Relaxed surfaces of Ti3CrC4 (P63/mmc)

Miller indices refer to the conventional cell with roughly a = 3.0 Å, c = 19.8 Å. A slab's termination, or an adsorbate's site, needn't be the most stable one. Unless it was free, the lattice is the bulk crystal's, which may come from another functional.

A (10-10) slab (64 C, 16 Cr and 48 Ti atoms), relaxed in r2SCAN with the first 80 atoms held:
128
Lattice="6.0274 0 0 0 19.5607 0 0 0 29.4845" pbc="T T F"
C 3.013 1.266 11.7
C 6.027 1.266 11.7
C 3.013 8.515 11.7
C 6.027 8.515 11.7
Ti 0 12.301 11.7
Ti 3.014 12.301 11.7
Ti 0 17.04 11.7
Ti 3.014 17.04 11.7
Ti 1.506 2.52 12.569
Ti 4.52 2.52 12.569
Ti 1.506 7.26 12.569
Ti 4.52 7.26 12.569
C 1.508 11.046 12.569
C 4.521 11.046 12.569
Cr 1.508 14.671 12.566
Cr 4.521 14.671 12.566
C 1.508 18.295 12.569
C 4.521 18.295 12.569
Ti 0 0 13.438
Ti 3.013 0 13.438
C 0 3.799 13.44
C 3.013 3.799 13.44
C 0 5.981 13.44
C 3.013 5.981 13.44
Ti 0 9.78 13.438
Ti 3.013 9.78 13.438
C 0 13.579 13.437
C 3.013 13.579 13.437
C 0 15.762 13.437
C 3.013 15.762 13.437
C 1.508 1.266 14.308
C 4.521 1.266 14.308
Cr 1.508 4.89 14.311
Cr 4.521 4.89 14.311
C 1.508 8.515 14.308
C 4.521 8.515 14.308
Ti 1.506 12.301 14.308
Ti 4.52 12.301 14.308
Ti 1.506 17.04 14.308
Ti 4.52 17.04 14.308
Ti 0 2.52 15.177
Ti 3.014 2.52 15.177
Ti 0 7.26 15.177
Ti 3.014 7.26 15.177
C 3.013 11.046 15.177
C 6.027 11.046 15.177
Cr 3.013 14.671 15.174
Cr 6.027 14.671 15.174
C 3.013 18.295 15.177
C 6.027 18.295 15.177
Ti 1.507 0 16.046
Ti 4.521 0 16.046
C 1.507 3.799 16.048
C 4.521 3.799 16.048
C 1.507 5.981 16.048
C 4.521 5.981 16.048
Ti 1.507 9.78 16.046
Ti 4.521 9.78 16.046
C 1.507 13.579 16.045
C 4.521 13.579 16.045
C 1.507 15.762 16.045
C 4.521 15.762 16.045
C 3.013 1.266 16.915
C 6.027 1.266 16.915
Cr 3.013 4.89 16.919
Cr 6.027 4.89 16.919
C 3.013 8.515 16.915
C 6.027 8.515 16.915
Ti 0 12.301 16.916
Ti 3.014 12.301 16.916
Ti 0 17.04 16.916
Ti 3.014 17.04 16.916
Ti 1.506 2.52 17.785
Ti 4.52 2.52 17.785
Ti 1.506 7.26 17.785
Ti 4.52 7.26 17.785
C 1.508 11.046 17.785
C 4.521 11.046 17.785
C 1.508 18.295 17.785
C 4.521 18.295 17.785
Cr 1.476 14.671 7.792
Cr 4.489 14.671 7.792
C 3.012 13.419 8.258
C 6.025 13.419 8.258
C 3.012 15.922 8.258
C 6.025 15.922 8.258
Ti 1.51 12.257 9.178
Ti 4.524 12.257 9.178
Ti 1.51 17.084 9.178
Ti 4.524 17.084 9.178
C 3.012 10.974 9.937
C 6.026 10.974 9.937
C 3.012 18.368 9.937
C 6.026 18.368 9.937
Cr 3.005 14.671 9.987
Cr 6.018 14.671 9.987
C 1.507 13.535 10.834
C 4.521 13.535 10.834
C 1.507 15.806 10.834
C 4.521 15.806 10.834
Ti 1.506 9.806 10.892
Ti 4.52 9.806 10.892
Ti 1.506 19.535 10.892
Ti 4.52 19.535 10.892
Ti 0.001 0.026 18.593
Ti 3.015 0.026 18.593
Ti 0.001 9.755 18.593
Ti 3.015 9.755 18.593
C 0 3.755 18.65
C 3.014 3.755 18.65
C 0 6.026 18.65
C 3.014 6.026 18.65
C 1.508 1.193 19.548
C 4.522 1.193 19.548
Cr 1.516 4.89 19.497
Cr 4.53 4.89 19.497
C 1.508 8.587 19.548
C 4.522 8.587 19.548
Ti 3.011 2.476 20.307
Ti 6.024 2.476 20.307
Ti 3.011 7.304 20.307
Ti 6.024 7.304 20.307
C 1.509 3.639 21.226
C 4.523 3.639 21.226
C 1.509 6.142 21.226
C 4.523 6.142 21.226
Cr 0.031 4.89 21.692
Cr 3.045 4.89 21.692
